KCrF2Cl2 (P4/mmm)

This crystal was built from KTiF2Cl2 (P4/mmm; itself a constructed crystal) by replacing Ti by Cr.

r2SCAN: meta-GGA DFT (VASP), gave the structure
HSE06: hybrid DFT (VASP), at the r2SCAN geometry
PBEsol: plane-wave DFT (Quantum ESPRESSO), relaxed for itself

Computing times, on virtual CPUs of a shared AMD EPYC server
Method | k-points | One run
r2SCAN (VASP) | 10×10×5 | not given
r2SCAN (GPAW) | 10×10×5 | 7.7 min on 8 CPUs
PBEsol (Quantum ESPRESSO) | 10×10×5 | not given
HSE06 (VASP) | 6×6×3 | not given
PBEsol+DMFT (w2dynamics) | 10×10×6 | not given
One run is the wall time to compute the 6-atom cell from scratch, at fixed geometry with those k-points, plus any analysis of its bands, orbitals and charges, which differs between methods. DMFT's k-points and times are for primitive cells, which can have fewer atoms, and one run covers its bands and all the iterations of its loop.

Bulk KCrF2Cl2 was computed with parallel spins. At its relaxed geometry under PBEsol, one antiparallel start ends about 80 meV per magnetic atom lower, so the moment, gap and stability given are not the ground state's. That test may not hold for r2SCAN, which finds much larger moments.

data_KCrF2Cl2
_symmetry_space_group_name_H-M 'P4/mmm'
_symmetry_Int_Tables_number 123
_cell_length_a 3.857
_cell_length_b 3.857
_cell_length_c 7.99
_cell_angle_alpha 90
_cell_angle_beta 90
_cell_angle_gamma 90
loop_
_atom_site_label
_atom_site_fract_x
_atom_site_fract_y
_atom_site_fract_z
F1 0 0.5 0.5
Cl1 0.5 0.5 0.2079
K1 0 0 0
Cr1 0.5 0.5 0.5

K has 8 Cl at 3.19 Å; Cr has 2 Cl at 2.33 and 4 F at 1.93 Å.

At 0 K, the machine-learned potential MACE-MPA-0 finds no imaginary vibration in a supercell of 24 atoms.

Property | r2SCAN | HSE06 | PBEsol
Band gap (eV) | 1.55 | 3.50 | 0.10
Formation energy (eV/atom) | −2.429 | n/a | −2.073
Spin moment per atom (μB) | 0.50 | 0.50 | 0.50
Volume per atom (Å³) | 19.81 | n/a | 19.37

In r2SCAN the valence edge is mainly Cr d; the conduction edge is mainly Cr d. The machine-learned potential MACE-MPA-0 disagrees on the volume per atom, giving 21.59 Å³. Dynamical mean-field theory (PBEsol+DMFT in w2dynamics; U = 5.7 eV and J = 0.7 eV on Cr d; a static U of 4 eV on Cl p and 12 eV on F p) describes the paramagnet at 600 K. Such results depend on U and J, and a gap is typically 0.6 eV off. The paramagnet is an insulator, whose states are 68% Cr d just below the gap and 84% just above. It has a gap of about 2.8 eV and unscreened d moments of up to 3.0 μB.